Relaxed point defects in Cs3Ta2As4O12Cl (P-1)

Each is one defect in a periodic cell, named by the atoms that it adds and removes. Nearby atoms may have rearranged, and its site needn't be the most stable one. Unless it was free, the lattice is the bulk crystal's, which may come from another functional.

Ge in place of one As atom (As15Cl4Cs12GeO48Ta8, charge -1), loosely relaxed in r2SCAN:
88
Lattice="8.0774 5.4667 -0.0277 -8.1073 5.5095 -0.0255 -2.7566 -0.0869 19.8174" pbc="T T T"
Cs -1.783 1.361 0.801
Cs -1.752 6.853 0.792
O 0.852 2.723 1.811
O 0.83 8.212 1.797
O -7.436 5.547 1.959
O 0.67 5.511 1.969
As -6.193 6.82 1.983
As 1.898 6.805 2.015
O -1.721 9.587 2.034
O -1.699 4.1 2.083
As -3.445 4.147 2.494
As 4.643 4.138 2.484
Ta -0.015 9.544 3.133
Ta 0.015 3.988 3.161
O 4.68 5.628 3.398
O -3.405 5.655 3.396
O 2.24 6.849 3.728
O -5.833 6.876 3.697
O -3.475 8.431 3.716
O -3.461 2.948 3.756
O -0.66 7.917 4.019
O -0.607 2.496 4.109
O -6.339 4.074 4.103
O 1.753 4.058 4.118
O -0.718 5.232 4.508
O -0.722 10.661 4.474
Ta -4.15 6.901 4.717
Ta 3.965 6.874 4.755
As -0.689 6.777 5.329
Ge -0.622 1.278 5.486
O -2.428 6.847 5.747
O -2.485 1.348 5.805
As -6.043 4.137 5.821
As 2.047 4.092 5.835
O -4.807 5.426 5.892
O 3.255 5.395 5.922
O 3.158 2.706 6.044
O 3.118 8.209 6.028
Cs -2.318 4.052 7.235
Cs -2.344 9.617 7.212
Cs 1.758 6.806 8.335
Cs -6.302 6.827 8.374
Cl -3.229 1.333 9.887
Cl -3.203 6.818 9.879
Cl 0.474 4.07 10.044
Cl 0.458 9.543 10.013
Cs -4.507 4.08 11.379
Cs 3.586 4.057 11.376
Cs -0.412 1.314 12.337
Cs -0.426 6.801 12.314
O -5.921 2.7 13.75
O -5.939 8.187 13.719
O -6.08 5.495 13.87
O 2.014 5.473 13.873
As -4.855 6.786 13.921
As 3.237 6.765 13.923
O -0.36 4.042 14.007
O -0.375 9.535 13.979
As -2.094 4.123 14.403
As -2.109 9.616 14.376
Ta -6.737 4.014 15.043
Ta 1.355 3.991 15.042
O -2.06 0.167 15.297
O -2.076 5.653 15.265
O -4.53 6.834 15.637
O 3.565 6.813 15.639
O -2.166 8.423 15.649
O -2.15 2.937 15.684
O 0.694 2.458 16.044
O 0.678 7.947 16.013
O -5.044 4.038 16.052
O 3.049 4.016 16.05
O 0.616 5.235 16.365
O -7.476 5.258 16.366
Ta -2.821 6.865 16.63
Ta -2.805 1.378 16.662
As 0.646 6.738 17.274
As -7.446 6.758 17.28
O -1.086 1.314 17.687
O -1.101 6.803 17.652
As -4.695 4.09 17.771
As 3.397 4.066 17.77
O 4.642 5.341 17.773
O -3.449 5.363 17.771
O -3.636 8.166 17.921
O -3.623 2.678 17.952
Cs -1.009 4.059 19.125
Cs -1.028 9.523 19.101

Ge in place of one As atom (As15Cl4Cs12GeO48Ta8, charge +1), loosely relaxed in r2SCAN:
88
Lattice="8.0774 5.4667 -0.0277 -8.1073 5.5095 -0.0255 -2.7566 -0.0869 19.8174" pbc="T T T"
Cs -1.677 1.38 0.57
Cs -1.758 6.804 0.693
O 1.031 8.169 1.782
O 0.906 2.701 1.862
As 1.996 6.676 1.917
As -6.113 6.812 1.994
O -7.356 5.531 2.088
O 0.685 5.499 2.067
O -1.554 9.608 2.126
O -1.657 3.983 2.216
As 4.864 4.31 2.625
As -3.385 4.138 2.671
Ta 0.194 9.392 3.102
Ta 0.078 3.956 3.197
O -3.262 5.742 3.387
O 5.158 5.913 3.543
O 2.492 6.803 3.621
O -5.677 6.912 3.689
O -3.346 8.583 3.8
O -0.476 7.786 3.968
O -3.392 3.094 4.097
O -0.481 2.358 4.2
O -6.227 4.026 4.175
O 1.793 4.045 4.162
Ge -1.428 0.953 4.574
O -0.665 5.14 4.588
Ta -4.025 6.968 4.736
O -0.543 10.461 4.663
Ta 3.787 7.074 4.994
As -0.594 6.722 5.359
O -2.315 6.897 5.749
O -2.505 1.336 5.931
As 2.083 4.071 5.883
As -6.032 4.337 5.887
O 3.227 5.447 5.933
O -4.671 5.456 5.866
O 3.242 2.74 6.061
O 2.969 8.273 6.24
Cs -2.246 4.078 7.501
Cs -2.319 9.604 7.58
Cs -6.383 6.913 8.412
Cs 1.598 6.802 8.544
Cl -3.256 6.843 9.74
Cl -3.312 1.348 9.766
Cl 0.417 9.644 9.899
Cl 0.366 4.047 10.007
Cs -4.562 4.1 11.367
Cs 3.51 4.062 11.389
Cs -0.485 1.314 12.396
Cs -0.496 6.798 12.374
O 2.123 2.675 13.728
O 2.1 8.163 13.688
O -6.128 5.496 13.85
O 1.97 5.472 13.841
As -4.902 6.785 13.902
As 3.189 6.767 13.889
O -0.399 4.058 13.986
O -0.418 9.519 13.96
As -2.133 4.131 14.384
As -2.15 9.59 14.365
Ta -6.778 4.012 15.012
Ta 1.317 3.996 15.014
O -2.099 0.16 15.257
O -2.112 5.651 15.268
O -4.564 6.839 15.619
O 3.523 6.814 15.606
O -2.178 2.932 15.653
O -2.19 8.436 15.676
O 0.646 2.468 16.021
O -5.069 4.045 16.011
O 3.015 4.012 16.027
O 0.642 7.957 16.014
O -7.512 5.254 16.346
O 0.581 5.234 16.351
Ta -2.843 1.371 16.604
Ta -2.864 6.862 16.612
As -7.486 6.761 17.244
As 0.608 6.734 17.259
O -1.131 1.304 17.66
As -4.739 4.084 17.727
As 3.358 4.064 17.74
O -1.143 6.788 17.655
O 4.602 5.348 17.752
O -3.505 5.373 17.78
O -3.648 2.684 17.913
O -3.679 8.164 17.926
Cs -1.039 4.019 18.945
Cs -1.033 9.536 18.916

Ge in place of one As atom (As15Cl4Cs12GeO48Ta8, atomic moments summing to 0.7 μB), relaxed in r2SCAN:
88
Lattice="8.0774 5.4667 -0.0277 -8.1073 5.5095 -0.0255 -2.7566 -0.0869 19.8174" pbc="T T T"
Cs -1.781 6.865 0.7
Cs -1.768 1.34 0.751
O 0.859 2.712 1.796
O 0.832 8.214 1.83
O 0.656 5.532 1.949
O -1.713 4.098 2.039
O -7.43 5.543 2.014
As -6.177 6.816 2.014
As 1.909 6.803 2.005
O -1.708 9.568 2.114
As 4.653 4.126 2.533
As -3.452 4.168 2.458
Ta 0.016 4.02 3.085
Ta 0.018 9.51 3.135
O 4.69 5.638 3.424
O -3.406 5.677 3.365
O -3.482 2.967 3.728
O 2.257 6.839 3.725
O -5.835 6.884 3.736
O -3.493 8.464 3.803
O -0.657 2.428 3.998
O -6.347 4.072 4.139
O 1.696 4.056 4.06
O -0.628 7.947 4.113
O -0.756 5.216 4.437
O -0.717 10.72 4.505
Ta -4.126 6.868 4.744
Ta 3.964 6.91 4.73
As -0.66 1.32 5.344
As -0.68 6.713 5.349
Ge 2.235 4.087 5.738
O -2.387 1.409 5.769
O -2.407 6.809 5.766
As -6.022 4.123 5.853
O -4.774 5.387 5.894
O 3.345 5.466 5.97
O 3.138 8.198 6.031
O -4.92 8.134 6.102
Cs -2.323 9.581 7.347
Cs -2.353 4.083 7.476
Cs -6.342 6.795 8.389
Cs 1.779 6.814 8.374
Cl -3.192 1.342 9.835
Cl -3.226 6.811 9.809
Cl 0.468 4.062 9.925
Cl 0.438 9.537 9.961
Cs -4.539 4.076 11.399
Cs 3.566 4.055 11.378
Cs -0.44 6.804 12.343
Cs -0.424 1.309 12.373
O -5.932 2.698 13.749
O -5.947 8.187 13.724
O -6.087 5.495 13.873
O 2.003 5.473 13.869
As -4.862 6.787 13.92
As 3.229 6.764 13.918
O -0.369 4.043 14.004
O -0.382 9.535 13.981
As -2.103 4.122 14.406
As -2.116 9.613 14.381
Ta -6.743 4.014 15.041
Ta 1.347 3.992 15.038
O -2.066 0.167 15.298
O -2.08 5.653 15.269
O -4.533 6.836 15.636
O 3.559 6.814 15.634
O -2.152 2.94 15.692
O -2.167 8.427 15.662
O 0.684 2.46 16.042
O -5.048 4.038 16.049
O 3.044 4.018 16.045
O 0.671 7.947 16.014
O 0.608 5.233 16.366
O -7.483 5.253 16.37
Ta -2.826 6.864 16.625
Ta -2.813 1.377 16.655
As 0.642 6.737 17.272
As -7.452 6.757 17.275
O -1.094 1.307 17.688
O -1.107 6.8 17.66
As -4.703 4.088 17.766
As 3.388 4.066 17.761
O 4.629 5.346 17.779
O -3.46 5.368 17.778
O -3.641 8.168 17.923
O -3.629 2.678 17.954
Cs -1.009 4.046 19.045
Cs -1.033 9.531 19.038
